Relaxed surfaces of GdZnSi (P-6m2)

Miller indices refer to the conventional cell with roughly a = 4.1 Å, c = 4.1 Å. A slab's termination, or an adsorbate's site, needn't be the most stable one. Unless it was free, the lattice is the bulk crystal's, which may come from another functional.

A (0001) slab with Gd beyond the crystal's formula (4 Gd, 3 Si and 3 Zn atoms, net moment 31.9 μB), relaxed in r2SCAN+rVV10:
10
Lattice="4.0943 0 0 -2.0472 3.5458 0 0 0 27.6634" pbc="T T F"
Gd 0 0 7.808
Si 2.047 1.182 9.686
Zn 0 2.364 9.849
Gd 0 0 11.807
Si 2.047 1.182 13.832
Zn 0 2.364 13.832
Gd 0 0 15.856
Zn 0 2.364 17.815
Si 2.047 1.182 17.978
Gd 0 0 19.855

A (0001) slab (6 Gd, 6 Si and 6 Zn atoms, net moment 45.5 μB), relaxed in r2SCAN+rVV10:
18
Lattice="4.0943 0 0 0 7.0916 0 0 0 27.6634" pbc="T T F"
Gd 0 6.967 7.941
Si 2.047 1.189 9.608
Zn 0 2.405 9.676
Si 0 4.754 9.777
Zn 2.047 5.896 9.944
Gd 0 0.048 11.809
Gd 2.047 3.529 11.768
Si 2.047 1.199 13.832
Zn 0 2.391 13.832
Si 0 4.743 13.832
Zn 2.047 5.916 13.832
Gd 0 0.048 15.855
Gd 2.047 3.529 15.895
Zn 2.047 5.896 17.72
Si 0 4.754 17.886
Zn 0 2.405 17.988
Si 2.047 1.189 18.055
Gd 0 6.967 19.723

A (0001) slab with SiZn beyond the crystal's formula (3 Gd, 4 Si and 4 Zn atoms, net moment 21.4 μB), relaxed in r2SCAN+rVV10:
11
Lattice="4.0943 0 0 -2.0472 3.5458 0 0 0 27.6634" pbc="T T F"
Zn 0 2.364 7.633
Si 2.047 1.182 7.909
Gd 0 0 9.608
Si 2.047 1.182 11.799
Zn 0 2.364 11.773
Gd 0 0 13.832
Si 2.047 1.182 15.864
Zn 0 2.364 15.89
Gd 0 0 18.055
Si 2.047 1.182 19.754
Zn 0 2.364 20.03

A (0001) slab with Zn4 beyond the crystal's formula (4 Gd, 4 Si and 8 Zn atoms, net moment 29 μB), relaxed in r2SCAN+rVV10:
16
Lattice="4.0943 0 0 0 7.0916 0 0 0 23.5689" pbc="T T F"
Zn 0 2.278 7.709
Si 2.047 1.203 7.847
Zn 2.047 5.979 7.795
Zn 0 4.679 7.855
Gd 0 0.076 9.738
Gd 2.047 3.499 9.676
Si 2.047 1.19 11.784
Zn 0 2.386 11.784
Si 0 4.741 11.784
Zn 2.047 5.909 11.784
Gd 0 0.076 13.831
Gd 2.047 3.499 13.893
Si 2.047 1.203 15.722
Zn 0 4.679 15.714
Zn 2.047 5.979 15.774
Zn 0 2.278 15.86

A (0001) slab with GdZn4 beyond the crystal's formula (3 Gd, 2 Si and 6 Zn atoms, net moment 21.6 μB), relaxed in r2SCAN+rVV10:
11
Lattice="4.0943 0 0 -2.0472 3.5458 0 0 0 27.6634" pbc="T T F"
Zn 2.047 1.182 7.779
Zn 0 2.364 7.847
Gd 0 0 9.776
Si 2.047 1.182 11.772
Zn 0 2.364 11.852
Gd 0 0 13.832
Zn 0 2.364 15.811
Si 2.047 1.182 15.892
Gd 0 0 17.888
Zn 0 2.364 19.816
Zn 2.047 1.182 19.885

A (0001) slab with Si4 beyond the crystal's formula (4 Gd, 8 Si and 4 Zn atoms, net moment 29.1 μB), relaxed in r2SCAN+rVV10:
16
Lattice="4.0943 0 0 0 7.0916 0 0 0 23.5689" pbc="T T F"
Zn 0 2.346 7.615
Si 0 4.75 7.632
Si 2.047 5.951 7.614
Si 2.047 1.17 7.808
Gd 2.047 3.558 9.712
Gd 0 7.068 9.719
Si 2.047 1.176 11.784
Zn 0 2.352 11.784
Si 0 4.713 11.784
Zn 2.047 5.907 11.784
Gd 0 7.068 13.85
Gd 2.047 3.558 13.857
Si 2.047 1.17 15.761
Si 0 4.75 15.937
Zn 0 2.346 15.953
Si 2.047 5.951 15.955
